Relaxed structures from a DFT study of one Ti atom on free-standing monolayer 1H-WS2 with one W vacancy

They can include metastable forms and reference structures, such as a clean host or a free molecule. Learned potentials proposed many of the starting structures, and made any amorphous part.

A slab (S54TiW26), relaxed in r2SCAN+rVV10:
81
Lattice="14.2655 8.2362 0 -14.2655 8.2362 0 0 0 17" pbc="T T F"
S 3.173 1.832 6.933
S -7.914 4.57 6.935
S -4.752 4.575 6.935
S -1.586 4.606 6.931
S 1.588 4.59 6.939
S 4.748 4.577 6.936
S 7.912 4.569 6.936
S -9.497 7.317 6.938
S -6.334 7.316 6.933
S -3.171 7.327 6.935
S 0 7.334 6.935
S 3.169 7.329 6.932
S 6.331 7.316 6.935
S 9.478 7.307 6.928
S -7.928 10.061 6.936
S -4.764 10.061 6.935
S -1.585 10.071 6.937
S 1.585 10.07 6.934
S 4.76 10.063 6.935
S 7.929 10.065 6.937
S 11.104 10.057 6.948
S -3.199 12.791 6.928
S -0.004 12.825 6.949
S 3.196 12.796 6.93
S -0.007 1.863 6.95
S 12.653 7.305 6.962
S 1.609 15.535 6.95
Ti 0.022 0.013 8.5
W -4.748 2.745 8.5
W 4.751 2.744 8.499
W -1.578 2.793 8.5
W 1.597 2.755 8.5
W -9.496 5.483 8.499
W -6.333 5.489 8.5
W -3.174 5.499 8.5
W 0 5.508 8.5
W 3.17 5.505 8.499
W 6.331 5.487 8.5
W 9.496 5.483 8.5
W -11.081 8.243 8.499
W -7.913 8.229 8.5
W -4.757 8.234 8.5
W -1.587 8.243 8.5
W 1.587 8.243 8.5
W 4.752 8.236 8.499
W 7.912 8.232 8.5
W 11.045 8.209 8.5
W -6.348 10.976 8.5
W -3.18 10.973 8.5
W 0.003 10.988 8.5
W 3.175 10.975 8.499
W 6.345 10.977 8.499
W -1.636 13.697 8.5
W 1.631 13.709 8.5
S -0.007 1.863 10.049
S 12.653 7.305 10.038
S 1.609 15.535 10.049
S 3.173 1.832 10.066
S -7.914 4.57 10.064
S -4.752 4.575 10.065
S -1.586 4.606 10.069
S 1.588 4.59 10.061
S 4.748 4.577 10.063
S 7.912 4.569 10.064
S -9.497 7.317 10.061
S -6.334 7.316 10.067
S -3.171 7.327 10.065
S 0 7.334 10.064
S 3.169 7.329 10.067
S 6.33 7.317 10.064
S 9.478 7.307 10.072
S -7.928 10.061 10.063
S -4.764 10.061 10.065
S -1.584 10.071 10.063
S 1.586 10.07 10.065
S 4.76 10.063 10.064
S 7.929 10.065 10.063
S 11.104 10.057 10.051
S -3.199 12.791 10.072
S -0.003 12.826 10.051
S 3.196 12.796 10.069
